Relaxed structures: P6/mmm TaB2(10-11) on Fm-3m LaBi(100)

5 cells of TaB2(10-11) on 3 of LaBi(100), with [2-1-1-3] along [011]; the film is strained by +4.6% and −3.8% in the plane and +0.4% along its normal. The learned potential PET-MAD placed the film on the substrate, for up to three pairs of terminations. DFT then relaxed up to 6 Å on each side of the interface, with the rest of the substrate held and the rest of the film rigid, and the same atoms of each slab alone.

The interface (60 B, 12 Bi, 12 La and 30 Ta atoms), relaxed in r2SCAN+rVV10:
114
Lattice="4.6882 0 0 0 14.0646 0 0 0 38.4" pbc="T T F"
Bi 4.684 0.016 7.506
Bi 4.684 4.704 7.506
Bi 4.684 9.392 7.506
La 2.341 2.364 7.64
La 2.341 7.052 7.64
La 2.341 11.74 7.64
La 4.686 0.012 10.794
La 4.686 4.701 10.794
La 4.686 9.389 10.794
Bi 2.337 2.354 10.851
Bi 2.337 7.042 10.851
Bi 2.337 11.73 10.851
La 2.368 2.316 14.118
Bi 0.014 4.692 14.106
La 2.349 7.044 14.107
Bi 0.013 9.394 14.073
La 2.356 11.742 14.132
Bi 0.019 14.051 14.132
Bi 2.555 2.272 17.346
La 4.598 9.317 17.346
La 4.67 4.654 17.379
Bi 2.228 7.024 17.387
Bi 2.391 11.667 17.513
La 0.18 14.029 17.558
B 3.45 6.691 19.841
B 1.495 1.11 19.907
B 2.452 3.92 19.887
B 4.416 9.523 19.99
B 0.57 12.36 19.972
Ta 3.756 1.93 20.271
Ta 1.062 7.493 20.293
Ta 1.97 10.348 20.283
Ta 2.838 13.132 20.289
B 1.37 2.714 20.436
Ta 0.053 4.725 20.432
B 3.34 8.309 20.413
B 0.45 13.964 20.422
B 2.376 5.499 20.457
B 4.244 11.133 20.454
B 4.061 0.255 21.96
B 0.332 3.044 21.993
B 1.302 5.878 21.999
B 2.233 8.679 21.966
B 3.15 11.493 21.974
Ta 1.654 1.042 22.317
Ta 2.594 3.856 22.338
Ta 4.518 9.472 22.311
Ta 0.723 12.313 22.333
Ta 3.552 6.688 22.354
B 2.113 10.283 22.645
B 3.038 13.096 22.646
B 3.964 1.844 22.66
B 0.242 4.653 22.681
B 1.189 7.472 22.663
B 2.875 2.214 24.053
B 3.821 5.026 24.059
B 0.075 7.835 24.059
B 1 10.655 24.054
B 1.941 13.465 24.051
Ta 4.223 0.195 24.413
Ta 0.502 3.002 24.425
Ta 1.418 5.829 24.423
Ta 2.362 8.644 24.408
Ta 3.295 11.446 24.399
B 1.865 0.991 24.744
B 2.803 3.804 24.744
B 3.741 6.617 24.744
B 4.678 9.43 24.744
B 0.928 12.243 24.744
B 0.763 1.359 26.136
B 1.701 4.171 26.136
B 2.638 6.984 26.136
B 3.576 9.797 26.136
B 4.514 12.61 26.136
Ta 3.085 2.147 26.482
Ta 4.023 4.96 26.482
Ta 0.272 7.773 26.482
Ta 1.21 10.586 26.482
Ta 2.147 13.399 26.482
B 4.446 0.131 26.829
B 0.696 2.944 26.829
B 1.633 5.757 26.829
B 2.571 8.57 26.829
B 3.509 11.382 26.829
B 3.343 0.498 28.215
B 4.281 3.311 28.215
B 0.53 6.123 28.215
B 1.468 8.936 28.215
B 2.406 11.749 28.215
Ta 0.977 1.287 28.551
Ta 1.915 4.1 28.551
Ta 2.852 6.913 28.551
Ta 3.79 9.726 28.551
Ta 0.04 12.539 28.551
B 3.24 2.095 28.906
B 4.178 4.908 28.906
B 0.427 7.721 28.906
B 1.365 10.534 28.906
B 2.303 13.347 28.906
Ta 3.557 0.428 30.544
B 2.175 2.452 30.524
Ta 4.495 3.24 30.544
B 3.112 5.265 30.524
Ta 0.744 6.053 30.544
B 4.05 8.078 30.524
Ta 1.682 8.866 30.544
B 0.299 10.891 30.524
Ta 2.619 11.679 30.544
B 1.237 13.704 30.524
B 1.063 1.259 30.94
B 2.001 4.072 30.94
B 2.938 6.885 30.94
B 3.876 9.698 30.94
B 0.126 12.511 30.94

The strained slab of P6/mmm TaB2(10-11) alone (60 B and 30 Ta atoms), relaxed in r2SCAN+rVV10:
90
Lattice="4.6882 0 0 0 14.0646 0 0 0 25.6" pbc="T T F"
B 1.633 1.052 7.285
B 2.571 3.864 7.285
B 3.508 6.678 7.284
B 4.446 9.491 7.285
B 0.695 12.303 7.284
B 1.458 2.672 7.629
B 2.395 5.485 7.621
B 3.333 8.298 7.621
B 4.27 11.111 7.628
B 0.52 13.924 7.619
Ta 3.849 1.875 7.7
Ta 0.098 4.689 7.7
Ta 1.037 7.502 7.7
Ta 1.974 10.314 7.7
Ta 2.911 13.128 7.7
B 4.145 0.215 9.345
B 0.395 3.028 9.344
B 1.333 5.841 9.345
B 2.27 8.654 9.345
B 3.208 11.467 9.344
Ta 1.718 1.022 9.694
Ta 2.656 3.835 9.694
Ta 3.594 6.648 9.694
Ta 4.531 9.461 9.694
Ta 0.781 12.274 9.694
B 4.026 1.817 10.013
B 0.275 4.63 10.013
B 1.213 7.443 10.013
B 2.151 10.256 10.013
B 3.088 13.069 10.013
B 2.914 2.188 11.412
B 3.851 5.002 11.412
B 0.101 7.814 11.412
B 1.038 10.627 11.412
B 1.976 13.44 11.412
Ta 4.265 0.175 11.767
Ta 0.514 2.989 11.767
Ta 1.452 5.801 11.767
Ta 2.39 8.614 11.767
Ta 3.328 11.427 11.767
B 1.901 0.967 12.105
B 2.838 3.78 12.105
B 3.776 6.593 12.105
B 0.025 9.405 12.105
B 0.963 12.218 12.105
B 0.798 1.334 13.497
B 1.736 4.147 13.497
B 2.674 6.96 13.497
B 3.611 9.773 13.497
B 4.549 12.586 13.497
Ta 3.12 2.122 13.843
Ta 4.058 4.935 13.843
Ta 0.307 7.748 13.843
Ta 1.245 10.561 13.843
Ta 2.183 13.374 13.843
B 4.481 0.106 14.19
B 0.731 2.919 14.19
B 1.669 5.732 14.19
B 2.606 8.545 14.19
B 3.544 11.358 14.19
B 3.379 0.473 15.576
B 4.316 3.286 15.576
B 0.566 6.099 15.576
B 1.503 8.912 15.576
B 2.441 11.725 15.576
Ta 1.012 1.263 15.912
Ta 1.95 4.075 15.912
Ta 2.888 6.888 15.912
Ta 3.825 9.701 15.912
Ta 0.075 12.514 15.912
B 3.276 2.071 16.267
B 4.213 4.884 16.267
B 0.463 7.697 16.267
B 1.4 10.509 16.267
B 2.338 13.322 16.267
Ta 3.592 0.403 17.905
B 2.21 2.428 17.885
Ta 4.53 3.216 17.905
B 3.148 5.241 17.885
Ta 0.779 6.029 17.905
B 4.085 8.054 17.885
Ta 1.717 8.842 17.905
B 0.335 10.867 17.885
Ta 2.655 11.655 17.905
B 1.272 13.68 17.885
B 1.099 1.235 18.301
B 2.036 4.047 18.301
B 2.974 6.86 18.301
B 3.911 9.673 18.301
B 0.161 12.486 18.301
